Relaxed structures: bilayer Cr3Se4

The layers stand free in vacuum.

One layer alone (Cr3Se4), relaxed in r2SCAN+rVV10:
7
Lattice="3.6606 0 0 -1.8303 3.1701 0 0 0 37.8" pbc="T T F"
Se 1.83 1.057 20.403
Cr 0 0 21.687
Se 0 2.113 23.331
Cr 0 0 24.874
Se 1.83 1.057 26.418
Cr 0 0 28.062
Se 0 2.113 29.346
